Relaxed crystal structures

K3BiO3 (I-43m), relaxed in r2SCAN:
{"group": "I-43m", "cell": {"a": 10.689}, "sites": [["K", "24g", 0.1216, 0.1216, 0.3946], ["Bi", "8c", 0.3522, 0.3522, 0.3522], ["O", "24g", 0.132, 0.132, 0.6592]]}

Na3AlO3 (C2/m), relaxed in r2SCAN:
{"group": "C2/m", "cell": {"a": 6.272, "b": 10.085, "c": 5.772, "beta": 98.84}, "sites": [["Na", "4g", 0, 0.2609, 0], ["Na", "4h", 0, 0.1993, 0.5], ["Na", "4i", 0.6239, 0, 0.3626], ["Al", "4i", 0.1758, 0, 0.1455], ["O", "8j", 0.3043, 0.1418, 0.2662], ["O", "4i", 0.1072, 0, 0.829]]}

Na3BO3 (P63/m), relaxed in r2SCAN:
{"group": "P6_3/m", "cell": {"a": 6.409, "c": 4.747}, "sites": [["Na", "6h", 0.3631, 0.2633, 0.25], ["B", "2c", "1/3", "2/3", 0.25], ["O", "6h", 0.1308, 0.4367, 0.25]]}

Na3BO3 (P21/c), relaxed in r2SCAN:
{"group": "P2_1/c", "cell": {"a": 5.66, "b": 7.413, "c": 9.534, "beta": 123.48}, "sites": [["Na", "4e", 0.0469, 0.1504, 0.4291], ["Na", "4e", 0.2073, 0.5264, 0.4541], ["Na", "4e", 0.402, 0.2198, 0.2762], ["B", "4e", 0.2798, 0.6607, 0.8463], ["O", "4e", 0.0591, 0.6482, 0.8703], ["O", "4e", 0.2523, 0.5827, 0.7059], ["O", "4e", 0.4853, 0.233, 0.0473]]}

Li3AlO3 (C2221), relaxed in r2SCAN:
{"group": "C222_1", "cell": {"a": 4.456, "b": 13.135, "c": 4.369}, "sites": [["Li", "4b", 0, 0.433, 0.25], ["Li", "4b", 0, 0.268, 0.25], ["Li", "4b", 0, 0.7523, 0.25], ["Al", "4b", 0, 0.0823, 0.25], ["O", "4a", 0.7942, 0, 0], ["O", "8c", 0.7695, 0.166, 0.4699]]}

Na3GaO3 (C2/m), relaxed in r2SCAN:
{"group": "C2/m", "cell": {"a": 6.414, "b": 10.161, "c": 5.802, "beta": 98.2}, "sites": [["Na", "4g", 0, 0.2551, 0], ["Na", "4h", 0, 0.1946, 0.5], ["Na", "4i", 0.6232, 0, 0.3627], ["Ga", "4i", 0.186, 0, 0.1434], ["O", "8j", 0.3152, 0.1472, 0.2682], ["O", "4i", 0.1031, 0, 0.8146]]}

Na3GaO3 (P21/c), relaxed in r2SCAN:
{"group": "P2_1/c", "cell": {"a": 5.878, "b": 9.823, "c": 6.322, "beta": 97.51}, "sites": [["Na", "4e", 0.0199, 0.1945, 0.0137], ["Na", "4e", 0.167, 0.5635, 0.8822], ["Na", "4e", 0.4488, 0.2381, 0.4243], ["Ga", "4e", 0.3466, 0.5211, 0.3238], ["O", "4e", 0.2361, 0.6873, 0.2391], ["O", "4e", 0.2325, 0.118, 0.6517], ["O", "4e", 0.3245, 0.0337, 0.11]]}

Na3AlO3 (P-1), relaxed in r2SCAN:
{"group": "P-1", "cell": {"a": 5.768, "b": 5.818, "c": 6.183, "alpha": 63.61, "beta": 89.62, "gamma": 86.12}, "sites": [["Na", "2i", 0.0595, 0.2342, 0.2421], ["Na", "2i", 0.3659, 0.7307, 0.0192], ["Na", "2i", 0.4241, 0.7537, 0.5492], ["Al", "2i", 0.1373, 0.3312, 0.6689], ["O", "2i", 0.1745, 0.5993, 0.3684], ["O", "2i", 0.2433, 0.0525, 0.6524], ["O", "2i", 0.255, 0.4091, 0.8844]]}

Rb3AlO3 (P21/c), relaxed in r2SCAN:
{"group": "P2_1/c", "cell": {"a": 7.627, "b": 11.866, "c": 7.051, "beta": 117.65}, "sites": [["Rb", "4e", 0.017, 0.164, 0.4368], ["Rb", "4e", 0.2249, 0.0558, 0.0064], ["Rb", "4e", 0.4364, 0.6926, 0.6286], ["Al", "4e", 0.3525, 0.5494, 0.0065], ["O", "4e", 0.1635, 0.6189, 0.7865], ["O", "4e", 0.3344, 0.5618, 0.2427], ["O", "4e", 0.4008, 0.0945, 0.4526]]}

Rb3AlO3 (P-1), relaxed in r2SCAN:
{"group": "P-1", "cell": {"a": 6.434, "b": 6.794, "c": 7.69, "alpha": 61.44, "beta": 86.94, "gamma": 78.36}, "sites": [["Rb", "2i", 0.0727, 0.2495, 0.2365], ["Rb", "2i", 0.3251, 0.8308, 0.0427], ["Rb", "2i", 0.4232, 0.7194, 0.5733], ["Al", "2i", 0.1204, 0.3243, 0.6447], ["O", "2i", 0.1652, 0.5622, 0.4043], ["O", "2i", 0.2104, 0.063, 0.6457], ["O", "2i", 0.2236, 0.3312, 0.8486]]}
